Relaxed point defects in C11Nb4Al4Si4 (R-3m)

Each is one defect in a periodic cell, named by the atoms that it adds and removes. Nearby atoms may have rearranged, and its site needn't be the most stable one. Unless it was free, the lattice is the bulk crystal's, which may come from another functional.

Cu in place of one Nb atom (Al28C77CuNb27Si28), relaxed in r2SCAN:
161
Lattice="-7.9673 -2.7599 0 6.3738 -5.5199 0 1.5935 0.92 28.7176" pbc="T T T"
C -3.178 -5.528 0.005
C 0.005 -5.516 0.01
C 3.19 -5.518 0.012
C -7.964 -2.758 0.009
C -4.79 -2.76 -0.001
C 1.599 -2.76 0.01
C -1.583 -2.749 0.005
Nb -0.015 -7.354 1.32
Nb -4.716 -4.645 1.295
Nb -1.578 -4.519 1.302
Nb -3.253 -1.866 1.291
Nb 1.605 -4.597 1.353
Nb 4.809 -4.634 1.356
Nb 0.003 -1.803 1.361
C -6.335 -3.714 2.549
C -1.592 -6.394 2.554
C 1.599 -6.438 2.589
C -3.185 -3.68 2.588
C 0.001 -3.683 2.594
C 3.187 -3.676 2.594
C -1.621 -0.93 2.581
Cu -1.234 -8.087 3.678
Nb -3.19 -5.554 3.833
Nb 3.242 -5.516 3.848
Nb -4.788 -2.757 3.819
Nb -1.577 -2.734 3.826
Nb -0.01 -5.553 3.857
Nb 1.541 -2.726 3.867
C 0.041 -7.334 5.241
C -4.797 -4.583 5.216
C -1.601 -4.626 5.217
C 1.587 -4.601 5.223
C 4.714 -4.564 5.231
C 0 -1.912 5.233
C -3.17 -1.838 5.213
Al -1.615 -6.5 6.111
Al 1.622 -6.432 6.149
Al -3.187 -3.681 6.138
Al -1.529 -0.888 6.09
Al 1.54 -0.893 6.111
Al -0.014 -3.717 6.162
Al 3.155 -3.659 6.158
C -1.6 -6.443 8.094
C 1.593 -6.44 8.114
C -3.192 -3.683 8.105
C -0.007 -3.691 8.123
C 3.174 -3.676 8.121
C -1.596 -0.921 8.084
C 1.587 -0.922 8.094
Si -0.007 -7.363 8.678
Si -4.791 -4.596 8.683
Si -1.602 -4.611 8.684
Si 1.588 -4.602 8.696
Si 4.776 -4.604 8.678
Si -3.182 -1.84 8.677
Si -0.006 -1.84 8.678
C -0.004 -7.362 10.583
C -4.786 -4.599 10.586
C -1.6 -4.604 10.586
C 1.589 -4.603 10.594
C 4.776 -4.602 10.583
C -3.188 -1.841 10.582
C -0.005 -1.841 10.583
Si -3.193 -5.522 11.203
Si -0.006 -5.523 11.205
Si 3.185 -5.523 11.205
Si -4.783 -2.76 11.202
Si -1.597 -2.762 11.203
Si 1.589 -2.759 11.205
Si -0.004 -0.002 11.202
C -3.191 -5.522 13.068
C -0.004 -5.522 13.069
C 3.185 -5.522 13.069
C -4.783 -2.76 13.067
C -1.596 -2.762 13.067
C 1.59 -2.76 13.069
C -0.003 -0.001 13.067
Al -0.003 -7.362 13.425
Al -1.598 -4.602 13.424
Al 1.59 -4.601 13.421
Al 4.778 -4.601 13.425
Al -3.189 -1.842 13.425
Al -0.004 -1.841 13.425
Al 3.184 -1.84 13.423
Al -3.19 -5.521 15.282
Al -0.002 -5.521 15.281
Al 3.184 -5.521 15.281
Al -4.783 -2.761 15.282
Al -1.596 -2.761 15.283
Al 1.591 -2.761 15.28
Al -0.003 -0.001 15.283
C -0.002 -7.361 15.648
C -1.596 -4.601 15.648
C 1.591 -4.601 15.648
C 4.778 -4.601 15.648
C -3.189 -1.841 15.648
C -0.002 -1.841 15.648
C 3.184 -1.841 15.648
Si -0.001 -7.36 17.508
Si -1.595 -4.601 17.508
Si 1.592 -4.6 17.508
Si 4.779 -4.601 17.508
Si -3.188 -1.84 17.508
Si -0.001 -1.841 17.508
Si 3.185 -1.84 17.508
C -0.001 -5.52 18.132
C 3.186 -5.52 18.132
C -4.782 -2.76 18.132
C -1.595 -2.761 18.132
C 1.592 -2.76 18.133
C 4.779 -2.761 18.132
C -0.001 -0.001 18.132
Si 0 -5.52 20.029
Si 3.187 -5.52 20.03
Si -4.781 -2.76 20.029
Si -1.593 -2.76 20.03
Si 1.593 -2.76 20.03
Si 4.78 -2.76 20.03
Si 0 0 20.03
C -1.593 -6.44 20.613
C 1.593 -6.44 20.613
C -3.187 -3.68 20.613
C 0 -3.68 20.613
C 3.187 -3.68 20.613
C -1.593 -0.92 20.613
C 1.594 -0.92 20.614
Al -1.59 -6.437 22.58
Al 1.597 -6.441 22.58
Al -3.188 -3.68 22.579
Al 0.005 -3.681 22.579
Al 3.189 -3.679 22.579
Al -1.59 -0.916 22.58
Al 1.593 -0.919 22.58
C 0.003 -5.519 23.505
C 3.188 -5.519 23.501
C -4.778 -2.759 23.505
C -1.591 -2.759 23.498
C 1.596 -2.758 23.501
C 4.784 -2.76 23.501
C 0.002 0.001 23.505
Nb 0.003 -7.358 24.904
Nb -1.599 -4.582 24.911
Nb 1.605 -4.604 24.91
Nb 4.785 -4.587 24.912
Nb -0.005 -1.853 24.915
Nb -3.168 -1.842 24.911
Nb 3.181 -1.845 24.911
C 1.587 -6.44 26.148
C -3.19 -3.681 26.148
C 0.008 -3.683 26.147
C 6.384 -3.688 26.149
C -1.588 -0.912 26.146
C 1.601 -0.909 26.15
C 3.19 -3.678 26.151
Nb -0.022 -5.498 27.405
Nb 3.187 -5.508 27.388
Nb -4.752 -2.752 27.407
Nb -1.59 -2.757 27.388
Nb 1.611 -2.759 27.398
Nb 4.781 -2.768 27.394
Nb -0.001 -0.027 27.413

Cu in place of one Al atom (Al27C77CuNb28Si28), relaxed in r2SCAN:
161
Lattice="-7.9673 -2.7599 0 6.3738 -5.5199 0 1.5935 0.92 28.7176" pbc="T T T"
C -3.181 -5.519 0.004
C 0.002 -5.519 0.009
C 3.191 -5.52 0.007
C -4.781 -2.755 0.004
C -1.592 -2.756 0.007
C 1.593 -2.763 0.004
C -0.001 -0.001 0.007
Nb -0.014 -7.367 1.322
Nb -4.778 -4.599 1.302
Nb -1.591 -4.581 1.322
Nb 1.61 -4.609 1.322
Nb 4.778 -4.593 1.346
Nb -3.188 -1.846 1.346
Nb 0.009 -1.838 1.345
C -1.588 -6.438 2.58
C 1.592 -6.436 2.58
C -6.372 -3.672 2.578
C -3.179 -3.682 2.578
C 0.001 -3.683 2.58
C 3.183 -3.683 2.578
C -1.591 -0.919 2.592
Nb -3.186 -5.494 3.807
Nb 0.002 -5.519 3.813
Nb -4.8 -2.773 3.807
Nb 1.618 -2.771 3.807
Nb 3.226 -5.541 3.876
Nb -1.592 -2.715 3.876
Nb -0.036 -0.021 3.877
C -0.006 -7.359 5.223
C -4.779 -4.599 5.219
C -1.587 -4.592 5.223
C 1.599 -4.606 5.223
C 4.783 -4.548 5.175
C -3.229 -1.864 5.175
C 0.045 -1.865 5.175
Al -1.602 -6.448 6.15
Al 1.608 -6.444 6.15
Al -3.179 -3.663 6.149
Al -0.001 -3.666 6.15
Al 3.199 -3.692 6.149
Cu -1.592 -0.919 6.08
Al 1.579 -0.922 6.149
C -1.593 -6.437 8.111
C 1.594 -6.441 8.111
C -3.188 -3.679 8.11
C 0.004 -3.679 8.111
C 3.19 -3.677 8.11
C -1.592 -0.919 8.118
C 1.596 -0.921 8.11
Si 0.001 -7.36 8.685
Si -4.779 -4.599 8.687
Si -1.593 -4.599 8.685
Si 1.595 -4.599 8.685
Si 4.782 -4.616 8.674
Si -3.171 -1.83 8.674
Si -0.014 -1.831 8.673
C 0.001 -7.359 10.587
C -4.779 -4.599 10.588
C -1.592 -4.598 10.587
C 1.596 -4.6 10.587
C 4.782 -4.598 10.587
C -3.186 -1.84 10.587
C 0.002 -1.839 10.587
Si -3.185 -5.52 11.203
Si 0.001 -5.519 11.204
Si 3.19 -5.52 11.203
Si -4.778 -2.759 11.203
Si -1.592 -2.757 11.203
Si 1.594 -2.759 11.203
Si 0 0 11.203
C -3.185 -5.519 13.069
C 0.001 -5.519 13.068
C 3.188 -5.519 13.069
C -4.779 -2.759 13.069
C -1.592 -2.759 13.069
C 1.595 -2.76 13.069
C 0.001 0.001 13.069
Al 0.001 -7.359 13.424
Al -1.592 -4.599 13.424
Al 1.595 -4.599 13.424
Al 4.782 -4.599 13.422
Al -3.186 -1.839 13.423
Al 0.002 -1.839 13.422
Al 3.188 -1.839 13.423
Al -3.186 -5.519 15.281
Al 0.001 -5.519 15.282
Al 3.189 -5.519 15.28
Al -4.779 -2.759 15.281
Al -1.592 -2.759 15.28
Al 1.595 -2.759 15.281
Al 0.001 0.001 15.28
C 0.001 -7.359 15.648
C -1.592 -4.599 15.648
C 1.595 -4.599 15.648
C 4.782 -4.599 15.648
C -3.186 -1.839 15.648
C 0.001 -1.839 15.648
C 3.188 -1.839 15.648
Si 0.001 -7.359 17.508
Si -1.592 -4.599 17.508
Si 1.595 -4.599 17.508
Si 4.782 -4.599 17.508
Si -3.185 -1.839 17.508
Si 0.001 -1.839 17.508
Si 3.188 -1.839 17.508
C 0.001 -5.519 18.132
C 3.188 -5.519 18.132
C -4.779 -2.759 18.132
C -1.592 -2.759 18.132
C 1.595 -2.759 18.132
C 4.782 -2.759 18.132
C 0.001 0.001 18.132
Si 0.001 -5.519 20.029
Si 3.188 -5.519 20.029
Si -4.779 -2.759 20.029
Si -1.592 -2.759 20.029
Si 1.595 -2.759 20.029
Si 4.782 -2.759 20.029
Si 0.001 0.001 20.029
C -1.592 -6.439 20.612
C 1.595 -6.439 20.612
C -3.185 -3.679 20.613
C 0.001 -3.679 20.612
C 3.188 -3.679 20.612
C -1.592 -0.919 20.612
C 1.595 -0.919 20.612
Al -1.592 -6.44 22.578
Al 1.596 -6.438 22.578
Al -3.185 -3.679 22.579
Al 0.002 -3.68 22.578
Al 3.188 -3.679 22.578
Al -1.591 -0.919 22.578
Al 1.595 -0.919 22.578
C 0.001 -5.52 23.501
C 3.189 -5.519 23.501
C -4.779 -2.759 23.5
C -1.592 -2.759 23.5
C 1.595 -2.759 23.501
C 4.782 -2.76 23.5
C 0.002 0.001 23.503
Nb 0.008 -7.359 24.907
Nb -1.59 -4.6 24.912
Nb 1.595 -4.599 24.911
Nb 4.779 -4.594 24.907
Nb -3.186 -1.838 24.912
Nb -0.001 -1.845 24.907
Nb 3.187 -1.84 24.912
C 1.592 -6.441 26.149
C -3.185 -3.679 26.143
C 0.002 -3.675 26.149
C 3.192 -3.681 26.149
C 6.374 -3.682 26.15
C -1.588 -0.918 26.15
C 1.593 -0.916 26.15
Nb 0.002 -5.514 27.389
Nb 3.184 -5.522 27.39
Nb -4.775 -2.759 27.39
Nb -1.593 -2.762 27.39
Nb 1.6 -2.762 27.389
Nb 4.78 -2.756 27.391
Nb 0.002 0.001 27.396

Cu in place of one Si atom (Al28C77CuNb28Si27, net moment 2.8 μB), relaxed in r2SCAN:
161
Lattice="-7.9673 -2.7599 0 6.3738 -5.5199 0 1.5935 0.92 28.7176" pbc="T T T"
C -3.187 -5.52 0
C 0 -5.52 0
C 3.187 -5.52 0
C -4.78 -2.76 0
C -1.593 -2.76 0
C 1.594 -2.76 0
C 0 0 0
Nb 0 -7.36 1.334
Nb -4.78 -4.6 1.334
Nb -1.594 -4.6 1.334
Nb 1.593 -4.6 1.333
Nb 4.78 -4.6 1.334
Nb -3.187 -1.84 1.334
Nb 0 -1.84 1.334
C -1.594 -6.44 2.571
C 1.593 -6.44 2.571
C -6.374 -3.68 2.571
C -3.187 -3.68 2.571
C 0 -3.68 2.571
C 3.187 -3.68 2.571
C -1.593 -0.92 2.571
Nb -3.187 -5.519 3.809
Nb 0 -5.52 3.808
Nb 3.187 -5.52 3.808
Nb -4.78 -2.76 3.81
Nb -1.594 -2.761 3.81
Nb 1.594 -2.76 3.808
Nb 0 0 3.811
C 0 -7.36 5.222
C -4.781 -4.599 5.22
C -1.594 -4.601 5.22
C 1.593 -4.6 5.218
C 4.78 -4.6 5.222
C -3.186 -1.84 5.22
C 0 -1.84 5.222
Al -1.593 -6.44 6.141
Al 1.594 -6.44 6.135
Al -3.187 -3.68 6.14
Al 0 -3.681 6.135
Al 3.186 -3.68 6.135
Al -1.594 -0.92 6.141
Al 1.593 -0.92 6.141
C -1.595 -6.443 8.109
C 1.604 -6.438 8.101
C -3.187 -3.68 8.107
C -0.003 -3.691 8.101
C 3.179 -3.673 8.101
C -1.591 -0.92 8.109
C 1.592 -0.918 8.109
Si -0.002 -7.36 8.687
Si -4.782 -4.596 8.691
Si -1.597 -4.604 8.691
Si 1.593 -4.6 8.689
Si 4.781 -4.602 8.687
Si -3.182 -1.842 8.691
Si 0.001 -1.839 8.687
C 0.122 -7.286 10.561
C -4.787 -4.582 10.587
C -1.606 -4.615 10.587
C 1.593 -4.6 10.586
C 4.655 -4.532 10.561
C 0.004 -1.983 10.561
C -3.168 -1.844 10.587
Si -3.2 -5.507 11.214
Si -0.003 -5.502 11.214
Si 3.172 -5.532 11.214
Si -4.763 -2.756 11.214
Si -1.599 -2.778 11.214
Si 1.611 -2.767 11.214
Cu 0 0 11.165
C -3.191 -5.513 13.071
C -0.001 -5.51 13.071
C 3.179 -5.527 13.071
C -4.772 -2.76 13.071
C -1.598 -2.768 13.071
C 1.603 -2.764 13.071
C 0 0 13.127
Al 0.008 -7.354 13.383
Al -1.597 -4.603 13.447
Al 1.593 -4.6 13.446
Al 4.771 -4.596 13.383
Al 0.001 -1.85 13.383
Al -3.183 -1.841 13.447
Al 3.186 -1.836 13.447
Al -3.188 -5.526 15.288
Al -0.001 -5.525 15.289
Al 3.192 -5.518 15.289
Al -4.785 -2.755 15.288
Al -1.587 -2.757 15.288
Al 1.589 -2.756 15.289
Al 0 0 15.287
C -1.595 -4.6 15.647
C 1.593 -4.6 15.647
C -3.186 -1.84 15.647
C 3.187 -1.839 15.647
C 0.001 -7.359 15.658
C 4.779 -4.6 15.658
C 0.001 -1.841 15.658
Si -0.001 -7.36 17.516
Si -1.594 -4.6 17.509
Si 1.594 -4.6 17.509
Si 4.782 -4.601 17.516
Si -3.187 -1.84 17.509
Si 0 -1.838 17.516
Si 3.187 -1.839 17.509
C 0 -5.518 18.133
C 3.186 -5.521 18.133
C -4.78 -2.76 18.133
C -1.594 -2.76 18.133
C 1.595 -2.76 18.133
C 4.781 -2.759 18.133
C 0 0 18.14
Si 0 -5.519 20.031
Si 3.187 -5.52 20.031
Si -4.78 -2.76 20.031
Si -1.594 -2.76 20.031
Si 1.594 -2.76 20.031
Si 4.781 -2.759 20.031
Si 0 0 20.034
C -1.593 -6.439 20.613
C 1.593 -6.44 20.612
C -3.187 -3.68 20.613
C 0 -3.679 20.612
C 3.188 -3.68 20.612
C -1.594 -0.92 20.613
C 1.594 -0.92 20.613
Al -1.593 -6.439 22.578
Al 1.593 -6.44 22.578
Al -3.187 -3.68 22.578
Al 0 -3.68 22.578
Al 3.187 -3.68 22.578
Al -1.594 -0.92 22.578
Al 1.594 -0.92 22.578
C 0 -5.52 23.499
C 3.187 -5.52 23.499
C -4.78 -2.76 23.499
C -1.593 -2.76 23.499
C 1.594 -2.76 23.499
C 4.78 -2.76 23.499
C 0 0 23.498
Nb 0 -7.36 24.908
Nb -1.593 -4.6 24.908
Nb 1.593 -4.6 24.908
Nb 4.78 -4.6 24.908
Nb -3.187 -1.84 24.908
Nb 0 -1.84 24.908
Nb 3.187 -1.84 24.909
C 1.594 -6.44 26.147
C -3.187 -3.68 26.147
C 0 -3.68 26.147
C 3.187 -3.68 26.147
C 6.374 -3.68 26.147
C -1.593 -0.92 26.147
C 1.593 -0.92 26.147
Nb 0 -5.52 27.384
Nb 3.187 -5.52 27.384
Nb -4.781 -2.76 27.384
Nb -1.593 -2.76 27.384
Nb 1.594 -2.76 27.384
Nb 4.78 -2.76 27.384
Nb 0 0 27.384

Cu in place of one C atom (Al28C76CuNb28Si28), relaxed in r2SCAN:
161
Lattice="-7.9673 -2.7599 0 6.3738 -5.5199 0 1.5935 0.92 28.7176" pbc="T T T"
C -3.192 -5.518 -0.002
C -0.001 -5.515 0.002
C 3.183 -5.523 0.002
C -4.776 -2.757 -0.002
C -1.593 -2.765 -0.002
C 1.598 -2.762 0.002
Cu 0 0 0
Nb -4.782 -4.567 1.338
Nb -1.621 -4.617 1.338
Nb 1.593 -4.6 1.312
Nb -3.158 -1.855 1.338
Nb 0.124 -7.289 1.422
Nb 4.657 -4.528 1.422
Nb -0.001 -1.983 1.422
C -1.589 -6.446 2.583
C 1.624 -6.425 2.616
C -6.381 -3.681 2.583
C -3.187 -3.68 2.586
C -0.002 -3.714 2.616
C 3.159 -3.661 2.616
C -1.591 -0.913 2.583
Nb -3.172 -5.508 3.841
Nb -0.019 -5.496 3.849
Nb 3.176 -5.548 3.849
Nb -4.778 -2.779 3.841
Nb -1.611 -2.752 3.841
Nb 1.623 -2.755 3.849
Nb 0 0 3.815
C -0.003 -7.362 5.239
C -4.782 -4.599 5.247
C -1.594 -4.602 5.247
C 1.593 -4.6 5.247
C 4.783 -4.601 5.239
C -3.185 -1.839 5.247
C 0 -1.837 5.239
Al -1.593 -6.448 6.161
Al 1.587 -6.442 6.162
Al -3.187 -3.68 6.167
Al 0.002 -3.673 6.162
Al 3.192 -3.685 6.162
Al -1.586 -0.916 6.161
Al 1.586 -0.916 6.161
C -1.593 -6.44 8.123
C 1.593 -6.44 8.124
C -3.187 -3.68 8.126
C 0 -3.679 8.124
C 3.188 -3.68 8.124
C -1.593 -0.92 8.123
C 1.593 -0.92 8.123
Si 0 -7.36 8.704
Si -4.78 -4.6 8.704
Si -1.593 -4.6 8.704
Si 1.593 -4.6 8.703
Si 4.78 -4.6 8.704
Si -3.187 -1.84 8.704
Si 0 -1.84 8.704
C 0 -7.36 10.598
C -4.781 -4.6 10.598
C -1.593 -4.6 10.598
C 1.593 -4.6 10.598
C 4.781 -4.6 10.598
C -3.187 -1.84 10.598
C 0 -1.84 10.598
Si -3.187 -5.52 11.218
Si 0 -5.52 11.218
Si 3.187 -5.52 11.218
Si -4.78 -2.76 11.218
Si -1.594 -2.76 11.218
Si 1.593 -2.76 11.218
Si 0 0 11.219
C -3.187 -5.52 13.075
C 0 -5.52 13.075
C 3.187 -5.52 13.075
C -4.78 -2.76 13.075
C -1.594 -2.76 13.075
C 1.593 -2.76 13.075
C 0 0 13.075
Al 0 -7.36 13.434
Al -1.593 -4.6 13.434
Al 1.593 -4.6 13.434
Al 4.78 -4.6 13.434
Al -3.187 -1.84 13.434
Al 0 -1.84 13.434
Al 3.187 -1.84 13.434
Al -3.187 -5.52 15.284
Al 0 -5.52 15.284
Al 3.187 -5.52 15.284
Al -4.78 -2.76 15.284
Al -1.593 -2.76 15.284
Al 1.593 -2.76 15.284
Al 0 0 15.284
C 0 -7.36 15.642
C -1.593 -4.6 15.642
C 1.594 -4.6 15.643
C 4.78 -4.6 15.643
C -3.187 -1.84 15.642
C 0 -1.84 15.643
C 3.187 -1.84 15.643
Si 0 -7.36 17.499
Si -1.593 -4.6 17.499
Si 1.594 -4.6 17.499
Si 4.78 -4.6 17.499
Si -3.187 -1.84 17.499
Si 0 -1.84 17.499
Si 3.187 -1.84 17.499
C 0 -5.52 18.119
C 3.187 -5.52 18.12
C -4.781 -2.76 18.119
C -1.593 -2.76 18.12
C 1.593 -2.76 18.12
C 4.781 -2.76 18.12
C 0 0 18.119
Si 0 -5.52 20.013
Si 3.187 -5.52 20.014
Si -4.78 -2.76 20.013
Si -1.593 -2.76 20.015
Si 1.593 -2.76 20.014
Si 4.78 -2.76 20.014
Si 0 0 20.013
C -1.593 -6.44 20.594
C 1.593 -6.44 20.594
C -3.188 -3.68 20.594
C 0 -3.681 20.594
C 3.187 -3.68 20.591
C -1.593 -0.919 20.594
C 1.593 -0.92 20.594
Al -1.586 -6.444 22.557
Al 1.586 -6.444 22.557
Al -3.192 -3.675 22.555
Al -0.002 -3.687 22.555
Al 3.187 -3.68 22.551
Al -1.587 -0.918 22.555
Al 1.593 -0.911 22.557
C 0 -5.523 23.479
C 3.185 -5.52 23.471
C -4.783 -2.759 23.479
C -1.593 -2.76 23.471
C 1.594 -2.758 23.471
C 4.782 -2.761 23.471
C 0.003 0.002 23.479
Nb 0 -7.36 24.903
Nb -1.623 -4.605 24.869
Nb 1.611 -4.607 24.877
Nb 4.778 -4.581 24.877
Nb 0.019 -1.864 24.869
Nb 3.172 -1.852 24.877
Nb -3.176 -1.812 24.869
C 1.591 -6.447 26.135
C -3.159 -3.699 26.102
C 3.187 -3.68 26.132
C 6.381 -3.679 26.135
C 0.002 -3.646 26.102
C -1.624 -0.935 26.102
C 1.589 -0.914 26.135
Nb 0.001 -5.377 27.295
Nb -4.657 -2.832 27.295
Nb -0.124 -0.071 27.295
Nb 3.158 -5.505 27.379
Nb -1.593 -2.76 27.406
Nb 4.782 -2.792 27.379
Nb 1.621 -2.742 27.379
